Relaxed structures from a DFT study of the bcc Mo(110) / 4 atomic planes of rock-salt TaN(001) / bcc Mo(110) junction

They can include metastable forms and reference structures, such as a clean host or a free molecule. Learned potentials proposed many of the starting structures, and made any amorphous part.

The stack (Mo70N20Ta20), relaxed in r2SCAN under constraints:
110
Lattice="4.4361 0 0 -2.2181 11.0157 0 0 0 43" pbc="T T F"
Mo 2.218 0 6.5
Mo 0 1.574 6.5
Mo 2.218 3.147 6.5
Mo 0 4.721 6.5
Mo 2.218 6.295 6.5
Mo 0 7.868 6.5
Mo 2.218 9.442 6.5
Mo 0 0 8.734
Mo 2.218 1.574 8.734
Mo 0 3.147 8.734
Mo 2.218 4.721 8.734
Mo 0 6.295 8.734
Mo 2.218 7.868 8.734
Mo 0 9.442 8.734
Mo 2.219 0.019 10.937
Mo -0.001 7.85 10.936
Mo 2.218 9.442 10.915
Mo 0.001 1.601 10.986
Mo 2.219 3.161 11.031
Mo -0.001 4.707 11.031
Mo 2.217 6.268 10.985
Mo 0 9.444 13.037
Mo 0.001 0.042 13.105
Mo 2.218 7.826 13.104
Mo 2.218 1.605 13.241
Mo 0.001 6.264 13.241
Mo 0.001 3.149 13.39
Mo 2.218 4.719 13.389
Mo 2.218 9.438 15.11
Mo 0.002 7.947 15.299
Mo -0.001 10.932 15.294
Mo -0.001 1.452 15.46
Mo 2.22 6.411 15.463
Mo 0.002 4.808 15.749
Mo 2.216 3.07 15.756
Ta 2.217 9.454 17.637
Ta 2.217 0.661 17.784
Ta -0.002 2.799 17.809
Ta 2.22 5.105 17.832
Ta 0 7.232 17.794
N 2.216 2.875 18.027
N 0.002 5.022 18.037
N -0.001 0.592 18.189
N 2.219 7.315 18.233
N 0 9.444 18.256
N -0.002 2.798 20.032
N 2.218 0.653 20.111
N 2.218 5.117 20.084
N 2.218 9.489 20.143
N 0.003 7.204 20.162
Ta 2.218 2.881 20.333
Ta -0.002 4.986 20.35
Ta 0.004 0.594 20.355
Ta 2.218 7.366 20.395
Ta 0 9.441 20.38
Ta 2.213 0.705 22.411
Ta -0.001 2.875 22.386
Ta 2.218 4.95 22.371
Ta 0.001 7.329 22.417
Ta 2.217 9.434 22.433
N 2.217 2.826 22.623
N -0.004 5.112 22.605
N -0.001 0.647 22.655
N 2.217 7.198 22.682
N 0.001 9.517 22.735
N -0.001 2.871 24.51
N 2.216 5 24.533
N 2.218 0.708 24.577
N -0.003 7.294 24.729
N 2.219 9.44 24.739
Ta 2.215 7.211 24.934
Ta 0 0.639 24.983
Ta -0.001 5.083 24.973
Ta 0.001 9.517 24.958
Ta 2.218 2.862 25.13
Mo -0.003 7.508 27.017
Mo 2.219 9.246 27.01
Mo 2.215 5.905 27.303
Mo 0 10.863 27.307
Mo 0 1.383 27.472
Mo -0.003 4.369 27.467
Mo 2.217 2.877 27.656
Mo 2.217 7.596 29.376
Mo -0.002 9.166 29.375
Mo -0.002 6.051 29.524
Mo 2.217 10.71 29.525
Mo 2.216 1.257 29.66
Mo -0.001 2.872 29.729
Mo 2.217 4.489 29.662
Mo 0 7.608 31.734
Mo 2.216 9.154 31.734
Mo -0.002 1.281 31.828
Mo 2.217 2.874 31.85
Mo -0.001 4.465 31.829
Mo 2.218 6.048 31.78
Mo -0.002 10.715 31.779
Mo 2.217 1.3 34.03
Mo -0.001 2.873 34.03
Mo 2.217 4.447 34.03
Mo -0.001 6.021 34.03
Mo 2.217 7.594 34.03
Mo -0.001 9.168 34.03
Mo 2.217 10.742 34.03
Mo -0.001 1.3 36.264
Mo 2.217 2.873 36.264
Mo -0.001 4.447 36.264
Mo 2.217 6.021 36.264
Mo -0.001 7.594 36.264
Mo 2.217 9.168 36.264
Mo -0.001 10.742 36.264

The stack (Mo70N20Ta20), relaxed in r2SCAN under constraints:
110
Lattice="4.4361 0 0 -2.2181 11.0157 0 0 0 43" pbc="T T F"
Mo 2.218 0 6.5
Mo 0 1.574 6.5
Mo 2.218 3.147 6.5
Mo 0 4.721 6.5
Mo 2.218 6.295 6.5
Mo 0 7.868 6.5
Mo 2.218 9.442 6.5
Mo 0 0 8.734
Mo 2.218 1.574 8.734
Mo 0 3.147 8.734
Mo 2.218 4.721 8.734
Mo 0 6.295 8.734
Mo 2.218 7.868 8.734
Mo 0 9.442 8.734
Mo 0 1.574 10.914
Mo 2.219 3.168 10.935
Mo -0.001 10.996 10.934
Mo 0.001 4.75 10.986
Mo 2.219 6.309 11.032
Mo -0.001 7.854 11.032
Mo 2.217 9.413 10.986
Mo 2.218 1.574 13.03
Mo 0 3.195 13.101
Mo 2.218 10.969 13.1
Mo 2.217 4.754 13.247
Mo 0.001 9.409 13.247
Mo 0.001 6.297 13.396
Mo 2.218 7.866 13.395
Mo 0 1.574 15.088
Mo 2.22 0.08 15.29
Mo 2.216 3.068 15.29
Mo -0.002 4.604 15.473
Mo 2.22 9.559 15.472
Mo 2.217 6.215 15.752
Mo 0.001 7.949 15.752
Ta 0.001 1.575 17.611
Ta 2.219 3.809 17.78
Ta -0.001 5.943 17.83
Ta 2.219 8.223 17.83
Ta 0.001 10.356 17.78
N 2.217 6.007 18.067
N 0.001 8.158 18.067
N 2.219 1.575 18.21
N 0 3.734 18.182
N 2.22 10.432 18.182
N 0.001 1.574 20.053
N 2.217 3.82 20.116
N 0.002 5.912 20.095
N 2.214 8.253 20.094
N 0.002 10.346 20.115
Ta 2.219 1.575 20.318
Ta 0.001 3.684 20.34
Ta 2.219 10.48 20.339
Ta 2.221 6.049 20.384
Ta -0.004 8.117 20.384
Ta 0.002 1.575 22.428
Ta 2.22 3.684 22.407
Ta 0.003 6.049 22.363
Ta 2.223 8.117 22.363
Ta 0.002 10.48 22.407
N 0 3.82 22.631
N 2.222 10.346 22.632
N 2.22 1.574 22.694
N 2.22 5.912 22.651
N 0.006 8.253 22.652
N 0.002 1.575 24.537
N 2.219 3.734 24.565
N 0.004 10.432 24.565
N 0.002 6.007 24.679
N 2.223 8.158 24.679
Ta 2.22 5.943 24.916
Ta 0.004 8.222 24.917
Ta 0.003 3.809 24.966
Ta 2.22 10.356 24.967
Ta 2.22 1.575 25.136
Mo 0.002 6.215 26.994
Mo 2.222 7.949 26.995
Mo 2.219 4.604 27.274
Mo 0.005 9.559 27.275
Mo 0.005 0.08 27.457
Mo 0.001 3.068 27.456
Mo 2.221 1.574 27.659
Mo 2.222 6.297 29.351
Mo 0.003 7.866 29.351
Mo 0.002 4.755 29.499
Mo 2.222 9.409 29.5
Mo 2.222 3.195 29.646
Mo 0.003 10.969 29.646
Mo 0.003 1.574 29.717
Mo 0.004 6.31 31.716
Mo 2.22 7.854 31.716
Mo 2.221 1.574 31.833
Mo 0.004 3.168 31.813
Mo 2.222 4.75 31.761
Mo 0.002 9.414 31.761
Mo 2.221 10.996 31.813
Mo 2.221 0 34.014
Mo 0.003 1.574 34.014
Mo 2.221 3.148 34.014
Mo 0.003 4.721 34.014
Mo 2.221 6.295 34.014
Mo 0.003 7.869 34.014
Mo 2.221 9.442 34.014
Mo 0.003 0 36.248
Mo 2.221 1.574 36.248
Mo 0.003 3.148 36.248
Mo 2.221 4.721 36.248
Mo 0.003 6.295 36.248
Mo 2.221 7.869 36.248
Mo 0.003 9.442 36.248

The stack (Mo68N20Ta20), relaxed in r2SCAN under constraints:
108
Lattice="4.4361 0 0 -2.2181 11.0157 0 0 0 43" pbc="T T F"
Mo 2.218 0 6.5
Mo 0 1.574 6.5
Mo 2.218 3.147 6.5
Mo 0 4.721 6.5
Mo 2.218 6.295 6.5
Mo 0 7.868 6.5
Mo 2.218 9.442 6.5
Mo 0 0 8.734
Mo 2.218 1.574 8.734
Mo 0 3.147 8.734
Mo 2.218 4.721 8.734
Mo 0 6.295 8.734
Mo 2.218 7.868 8.734
Mo 0 9.442 8.734
Mo 0.001 1.532 10.894
Mo 2.218 3.151 10.873
Mo -0.001 4.765 10.906
Mo 2.218 6.307 11.018
Mo 0.001 10.997 10.991
Mo 0.001 7.871 11.057
Mo 2.218 9.432 11.051
Mo 0 3.127 12.92
Mo 2.219 1.658 13.077
Mo 2.216 4.62 13.117
Mo 0.002 0.101 13.293
Mo -0.003 6.191 13.34
Mo 2.218 7.85 13.344
Mo 0.002 9.469 13.344
Mo 2.216 0.66 15.37
Mo 0.002 3.271 15.351
Mo 2.222 5.735 15.385
Mo 0.003 7.73 15.442
Mo 2.218 9.664 15.439
Ta 2.22 3.205 17.101
Ta 0 1.01 17.161
Ta 0.003 5.417 17.183
Ta -0.002 9.808 17.34
Ta 2.224 7.625 17.353
N 2.218 1.025 17.537
N 0.001 3.202 17.515
N 2.221 5.391 17.547
N 0.013 7.603 17.631
N 2.209 9.835 17.625
N 0.006 1.032 19.427
N 2.219 3.207 19.367
N -0.006 5.382 19.444
N 2.281 7.608 19.605
N -0.056 9.828 19.597
Ta 2.23 1.066 19.731
Ta 0.001 3.202 19.691
Ta 2.208 5.349 19.738
Ta 0.061 7.56 19.831
Ta 2.162 9.881 19.825
Ta -0.021 1.045 21.769
Ta 2.219 3.212 21.762
Ta 0.027 5.375 21.775
Ta 2.079 7.717 21.829
Ta 0.138 9.714 21.826
N 2.211 0.959 21.987
N 0.001 3.21 21.985
N 2.231 5.462 21.994
N -0.136 7.55 22.072
N 2.354 9.883 22.066
N -0.002 1.07 23.919
N 2.22 3.209 23.875
N 0.006 5.349 23.925
N 2.204 7.639 24.103
N 0.017 9.795 24.102
Ta 2.218 0.99 24.341
Ta 2.221 5.427 24.342
Ta -0.012 7.555 24.294
Ta 2.232 9.881 24.293
Ta 0.001 3.209 24.488
Mo 2.216 7.844 26.368
Mo 0.004 9.583 26.371
Mo 0.006 0.175 26.669
Mo -0.003 6.234 26.666
Mo 2.223 1.714 26.835
Mo 2.216 4.695 26.834
Mo 0.002 3.204 27.019
Mo 0.002 7.926 28.734
Mo 2.219 9.498 28.736
Mo 2.221 0.025 28.887
Mo 2.218 6.383 28.885
Mo 0.002 1.589 29.023
Mo 0.001 4.82 29.022
Mo 2.22 3.204 29.091
Mo 0.001 0.029 31.142
Mo 0.002 6.379 31.141
Mo 2.221 7.939 31.095
Mo 0 9.485 31.095
Mo 2.219 1.612 31.191
Mo 0.001 3.204 31.212
Mo 2.22 4.797 31.19
Mo 2.22 0.057 33.392
Mo 0.002 1.63 33.392
Mo 2.22 3.204 33.392
Mo 0.002 4.777 33.392
Mo 2.22 6.351 33.392
Mo 0.002 7.925 33.392
Mo 2.22 9.498 33.392
Mo 0.002 0.057 35.626
Mo 2.22 1.63 35.626
Mo 0.002 3.204 35.626
Mo 2.22 4.777 35.626
Mo 0.002 6.351 35.626
Mo 2.22 7.925 35.626
Mo 0.002 9.498 35.626

The stack (Mo68N20Ta20), relaxed in r2SCAN under constraints:
108
Lattice="4.4361 0 0 -2.2181 11.0157 0 0 0 43" pbc="T T F"
Mo 2.218 0 6.5
Mo 0 1.574 6.5
Mo 2.218 3.147 6.5
Mo 0 4.721 6.5
Mo 2.218 6.295 6.5
Mo 0 7.868 6.5
Mo 2.218 9.442 6.5
Mo 0 0 8.734
Mo 2.218 1.574 8.734
Mo 0 3.147 8.734
Mo 2.218 4.721 8.734
Mo 0 6.295 8.734
Mo 2.218 7.868 8.734
Mo 0 9.442 8.734
Mo -0.001 1.555 10.936
Mo 2.218 3.147 10.914
Mo 0.001 4.74 10.935
Mo 2.219 6.323 10.985
Mo 0.001 7.882 11.032
Mo 2.217 9.428 11.032
Mo -0.001 10.988 10.986
Mo 0 3.148 13.033
Mo 2.218 1.53 13.103
Mo 2.218 4.764 13.103
Mo -0.001 6.327 13.24
Mo 2.219 10.983 13.243
Mo 2.219 7.869 13.392
Mo -0.001 9.44 13.398
Mo 2.218 3.148 15.103
Mo 0.003 1.654 15.29
Mo -0.003 4.639 15.297
Mo 2.222 0.117 15.465
Mo 2.214 6.179 15.457
Mo -0.003 7.784 15.757
Mo 2.221 9.523 15.767
Ta 2.221 3.149 17.63
Ta 0.002 0.922 17.782
Ta 0.004 5.365 17.79
Ta 2.21 7.478 17.83
Ta 0.011 9.806 17.835
N -0.013 7.571 18.042
N 2.229 9.72 18.026
N 2.22 1.003 18.191
N 0.005 3.136 18.246
N 2.223 5.283 18.215
N 0.001 0.865 20.134
N 2.227 3.158 20.105
N 2.118 7.462 20.07
N 0.078 9.856 20.073
N 0.011 5.374 20.173
Ta 2.204 1.048 20.336
Ta -0.097 7.641 20.328
Ta 2.305 9.635 20.294
Ta 0.008 3.124 20.358
Ta 2.242 5.284 20.37
Ta 2.271 7.514 22.332
Ta -0.032 9.641 22.296
Ta 0.013 1.064 22.369
Ta 2.22 3.165 22.428
Ta -0.019 5.288 22.428
N 2.188 9.802 22.504
N 2.229 0.902 22.604
N 0.054 7.465 22.604
N 2.208 5.338 22.725
N 0 3.169 22.769
N 2.232 7.515 24.532
N 0.001 9.735 24.492
N 0.004 0.96 24.553
N 2.221 3.157 24.612
N 0.002 5.317 24.611
Ta 2.221 9.743 24.743
Ta 2.222 0.916 24.86
Ta 0.009 7.544 24.88
Ta 0.004 3.154 25.034
Ta 2.22 5.327 25.009
Mo 0.006 0.654 26.71
Mo 2.223 7.819 26.709
Mo 0.005 9.746 26.685
Mo 2.224 2.832 26.795
Mo 0.006 5.617 26.79
Mo 2.227 0.375 28.775
Mo 0.001 8.105 28.765
Mo 2.223 9.749 28.808
Mo 0.008 1.988 28.911
Mo 2.221 6.499 28.919
Mo 2.223 3.517 29.158
Mo 0.005 4.97 29.163
Mo 0.006 0.296 31.092
Mo 2.223 8.188 31.088
Mo 0.005 9.75 31.078
Mo 2.224 1.852 31.183
Mo 0.004 6.635 31.186
Mo 0.005 3.434 31.259
Mo 2.222 5.05 31.259
Mo 2.223 0.309 33.401
Mo 0.005 1.882 33.401
Mo 2.223 3.456 33.401
Mo 0.005 5.03 33.401
Mo 2.223 6.603 33.401
Mo 0.005 8.177 33.401
Mo 2.223 9.751 33.401
Mo 0.005 0.309 35.635
Mo 2.223 1.882 35.635
Mo 0.005 3.456 35.635
Mo 2.223 5.03 35.635
Mo 0.005 6.603 35.635
Mo 2.223 8.177 35.635
Mo 0.005 9.751 35.635

The stack (Mo68N20Ta20), relaxed in r2SCAN under constraints:
108
Lattice="4.4361 0 0 -2.2181 11.0157 0 0 0 43" pbc="T T F"
Mo 2.218 0 6.5
Mo 0 1.574 6.5
Mo 2.218 3.147 6.5
Mo 0 4.721 6.5
Mo 2.218 6.295 6.5
Mo 0 7.868 6.5
Mo 2.218 9.442 6.5
Mo 0 0 8.734
Mo 2.218 1.574 8.734
Mo 0 3.147 8.734
Mo 2.218 4.721 8.734
Mo 0 6.295 8.734
Mo 2.218 7.868 8.734
Mo 0 9.442 8.734
Mo 2.219 3.116 10.946
Mo 0 4.7 10.876
Mo 2.218 6.317 10.876
Mo -0.001 7.899 10.947
Mo 0 1.563 11.047
Mo 2.218 9.453 11.048
Mo 2.218 0 11.067
Mo 2.218 4.782 12.982
Mo 0 6.234 12.984
Mo 0.003 3.259 13.199
Mo 2.215 7.757 13.201
Mo 0 0 13.353
Mo 2.221 1.653 13.368
Mo -0.003 9.365 13.369
Mo 2.218 0.003 15.429
Mo 0.002 1.982 15.412
Mo 2.219 4.168 15.362
Mo -0.001 6.858 15.362
Mo 2.216 9.04 15.412
Ta -0.001 4.429 17.144
Ta 2.218 6.593 17.148
Ta 0.001 8.809 17.249
Ta 0.001 0.005 17.319
Ta 2.218 2.213 17.251
N 2.219 0.004 17.603
N 0 2.234 17.586
N 2.216 4.437 17.576
N 0 6.586 17.573
N 2.218 8.791 17.586
N -0.004 4.411 19.446
N 0.002 0.013 19.521
N 2.218 2.234 19.507
N 2.217 6.62 19.453
N 0.001 8.776 19.502
Ta 0 2.259 19.777
Ta 2.213 4.459 19.78
Ta 0.001 6.559 19.776
Ta 2.22 8.783 19.775
Ta 0.002 11.007 19.787
Ta 2.223 2.126 21.808
Ta 0.01 4.407 21.773
Ta 2.221 6.588 21.772
Ta 0.002 8.896 21.804
Ta -2.214 11.007 21.838
N 2.222 0.004 22.092
N 0.003 2.203 22.059
N 2.227 4.365 22.078
N 0.004 6.644 22.064
N 2.223 8.792 22.059
N -2.214 11.01 23.942
N 2.221 2.158 23.964
N 0.005 8.851 23.96
N 0.005 4.425 24.089
N 2.224 6.581 24.09
Ta 2.222 4.371 24.337
Ta 0.006 6.637 24.333
Ta 0.004 2.232 24.385
Ta 2.222 8.775 24.382
Ta 0.004 11.011 24.54
Mo 0.004 4.64 26.42
Mo 2.225 6.37 26.418
Mo 2.222 3.03 26.693
Mo 0.007 7.98 26.689
Mo 0.004 1.494 26.87
Mo 2.225 9.517 26.868
Mo 0.006 11.013 27.066
Mo 2.224 4.722 28.77
Mo 0.005 6.29 28.769
Mo 0.005 3.178 28.915
Mo 2.225 7.834 28.913
Mo 2.225 1.617 29.059
Mo 0.005 9.394 29.058
Mo -2.212 11.013 29.129
Mo 0.007 4.733 31.13
Mo 2.223 6.278 31.129
Mo 0.006 1.591 31.226
Mo 2.225 3.173 31.174
Mo 0.005 7.839 31.174
Mo 2.223 9.421 31.225
Mo 0.006 11.013 31.246
Mo 2.224 1.572 33.426
Mo 0.006 3.145 33.426
Mo 2.224 4.719 33.426
Mo 0.006 6.293 33.426
Mo 2.224 7.866 33.426
Mo 0.006 9.44 33.426
Mo -2.212 11.014 33.426
Mo 0.006 1.572 35.66
Mo 2.224 3.145 35.66
Mo 0.006 4.719 35.66
Mo 2.224 6.293 35.66
Mo 0.006 7.866 35.66
Mo 2.224 9.44 35.66
Mo 0.006 11.014 35.66

The stack (Mo69N20Ta20), relaxed in r2SCAN under constraints:
109
Lattice="4.4361 0 0 -2.2181 11.0157 0 0 0 43" pbc="T T F"
Mo 2.218 0 6.5
Mo 0 1.574 6.5
Mo 2.218 3.147 6.5
Mo 0 4.721 6.5
Mo 2.218 6.295 6.5
Mo 0 7.868 6.5
Mo 2.218 9.442 6.5
Mo 0 0 8.734
Mo 2.218 1.574 8.734
Mo 0 3.147 8.734
Mo 2.218 4.721 8.734
Mo 0 6.295 8.734
Mo 2.218 7.868 8.734
Mo 0 9.442 8.734
Mo 0 1.574 10.92
Mo 2.218 3.17 10.921
Mo 0 10.993 10.922
Mo 0.001 4.731 10.992
Mo 2.218 6.31 11.014
Mo 0 7.854 11.015
Mo 2.218 9.432 10.992
Mo 2.218 1.573 13.027
Mo 4.434 0.002 13.153
Mo 0.001 3.146 13.152
Mo 2.219 4.73 13.215
Mo -0.001 9.433 13.216
Mo -0.002 6.288 13.316
Mo 2.22 7.875 13.316
Mo 2.217 0.298 15.221
Mo 2.22 2.849 15.22
Mo 0 4.398 15.454
Mo 2.219 9.765 15.455
Mo 2.218 6.193 15.575
Mo 0 7.97 15.575
Ta -0.003 1.575 16.999
N 2.215 1.573 17.344
Ta 2.222 3.878 17.551
Ta -0.002 5.99 17.598
Ta 2.221 8.173 17.6
Ta -0.002 10.283 17.552
N 0.002 3.754 17.666
N 2.218 10.41 17.667
N 2.213 6.016 17.815
N 0.006 8.146 17.816
N -0.009 1.575 19.327
N 2.232 3.829 19.722
N 0 10.331 19.723
Ta 2.208 1.574 19.772
N -0.064 5.849 19.808
N 2.28 8.313 19.811
Ta 0.02 3.629 19.897
Ta 2.215 10.538 19.897
Ta 2.154 6.093 20.023
Ta 0.063 8.064 20.023
Ta 0.01 1.575 21.908
Ta 2.2 3.67 21.945
Ta 0.022 10.501 21.944
Ta 0.043 6.07 22.016
Ta 2.189 8.09 22.016
N 2.231 1.577 22.139
N -0.012 3.825 22.134
N 2.237 10.338 22.133
N 2.261 5.869 22.243
N -0.026 8.297 22.24
N 0.011 1.575 24.038
N 2.219 3.701 24.093
N 0.012 10.465 24.092
N 0.009 6.009 24.285
N 2.223 8.156 24.285
Ta 0.004 3.787 24.515
Ta 2.224 5.91 24.48
Ta 0.007 8.254 24.478
Ta 2.228 10.377 24.514
Ta 2.225 1.575 24.673
Mo 0.006 6.213 26.545
Mo 2.225 7.954 26.545
Mo 2.224 4.606 26.849
Mo 0.007 9.56 26.847
Mo 0.008 0.083 27.008
Mo 0.005 3.068 27.009
Mo 2.225 1.575 27.194
Mo 2.225 6.297 28.913
Mo 0.006 7.869 28.912
Mo 0.006 4.755 29.066
Mo 2.225 9.412 29.065
Mo 2.225 3.191 29.202
Mo 0.006 10.975 29.201
Mo 0.006 1.575 29.271
Mo 2.225 4.75 31.321
Mo 0.008 6.31 31.274
Mo 2.223 7.857 31.274
Mo 0.005 9.416 31.321
Mo 2.224 1.575 31.39
Mo 0.007 3.167 31.369
Mo -2.212 10.999 31.368
Mo 2.225 0.002 33.571
Mo 0.006 1.575 33.571
Mo 2.225 3.149 33.571
Mo 0.006 4.723 33.571
Mo 2.225 6.296 33.571
Mo 0.006 7.87 33.571
Mo 2.225 9.444 33.571
Mo 0.006 0.002 35.805
Mo 2.225 1.575 35.805
Mo 0.006 3.149 35.805
Mo 2.225 4.723 35.805
Mo 0.006 6.296 35.805
Mo 2.225 7.87 35.805
Mo 0.006 9.444 35.805

One of the parted halves (Mo35N20Ta20), relaxed in r2SCAN with the first 14 atoms held:
75
Lattice="4.4361 0 0 -2.2181 11.0157 0 0 0 43" pbc="T T F"
Mo 2.218 0 6.5
Mo 0 1.574 6.5
Mo 2.218 3.147 6.5
Mo 0 4.721 6.5
Mo 2.218 6.295 6.5
Mo 0 7.868 6.5
Mo 2.218 9.442 6.5
Mo 0 0 8.734
Mo 2.218 1.574 8.734
Mo 0 3.147 8.734
Mo 2.218 4.721 8.734
Mo 0 6.295 8.734
Mo 2.218 7.868 8.734
Mo 0 9.442 8.734
Mo 2.219 0.019 10.934
Mo -0.001 7.852 10.934
Mo 2.218 9.443 10.914
Mo 0.001 1.602 10.984
Mo 2.219 3.162 11.033
Mo -0.001 4.708 11.032
Mo 2.216 6.268 10.985
Mo 0 9.443 13.029
Mo 0.001 0.05 13.099
Mo 2.217 7.824 13.097
Mo 2.217 1.609 13.244
Mo 0 6.263 13.245
Mo 0 3.152 13.397
Mo 2.216 4.72 13.396
Mo 2.22 9.447 15.099
Mo 0.001 7.954 15.294
Mo 0.002 10.944 15.309
Mo 0 1.464 15.461
Mo 2.214 6.411 15.459
Mo 2.215 3.071 15.756
Mo -0.003 4.805 15.752
Ta 2.214 9.434 17.602
Ta 2.208 0.654 17.802
Ta 0.002 2.764 17.835
Ta 2.202 5.101 17.832
Ta 0.003 7.202 17.783
N 2.225 2.868 18.03
N -0.015 4.997 18.023
N -0.016 0.531 18.233
N 2.242 7.323 18.214
N -0.013 9.441 18.256
N 0.14 2.895 20.081
N 2.13 5.046 20.113
N 0.097 7.173 20.127
N 2.142 0.584 20.264
Ta -0.117 0.761 20.305
Ta 2.352 2.815 20.268
Ta -0.117 5.025 20.287
Ta 2.321 7.283 20.329
Ta -0.083 9.308 20.309
N 2.171 9.486 20.343
Ta -0.18 2.829 22.364
N 1.885 2.888 22.371
N 0.233 5.028 22.396
Ta 2.341 5.04 22.387
Ta -0.18 7.232 22.414
N 0.098 0.555 22.451
Ta 2.297 0.722 22.503
N 1.889 7.181 22.455
N 0.113 9.5 22.471
Ta 2.311 9.342 22.553
Ta 2.259 2.774 24.409
Ta -0.116 5.041 24.394
Ta -0.031 0.583 24.481
Ta 2.251 7.296 24.472
Ta -0.033 9.474 24.507
N 0.011 2.834 24.678
N 2.152 5.029 24.661
N 0.008 7.23 24.745
N 2.202 0.639 24.861
N 2.196 9.437 24.91

One of the parted halves (Mo35), relaxed in r2SCAN with the first 14 atoms held:
35
Lattice="4.4361 0 0 -2.2181 11.0157 0 0 0 43" pbc="T T F"
Mo 2.217 1.3 34.03
Mo -0.001 2.873 34.03
Mo 2.217 4.447 34.03
Mo -0.001 6.021 34.03
Mo 2.217 7.594 34.03
Mo -0.001 9.168 34.03
Mo 2.217 10.742 34.03
Mo -0.001 1.3 36.264
Mo 2.217 2.873 36.264
Mo -0.001 4.447 36.264
Mo 2.217 6.021 36.264
Mo -0.001 7.594 36.264
Mo 2.217 9.168 36.264
Mo -0.001 10.742 36.264
Mo 0 1.302 27.422
Mo 2.218 2.876 27.422
Mo 0 4.449 27.422
Mo 2.218 6.023 27.422
Mo 0 7.597 27.423
Mo 2.217 9.17 27.422
Mo 0 10.744 27.423
Mo 2.217 1.301 29.551
Mo 0 2.875 29.551
Mo 2.218 4.448 29.551
Mo 0 6.022 29.551
Mo 2.218 7.596 29.551
Mo 0 9.17 29.551
Mo 2.218 10.743 29.551
Mo -0.001 1.301 31.795
Mo 2.217 2.874 31.795
Mo -0.001 4.448 31.796
Mo 2.217 6.022 31.795
Mo -0.001 7.595 31.795
Mo 2.217 9.169 31.795
Mo -0.001 10.743 31.796
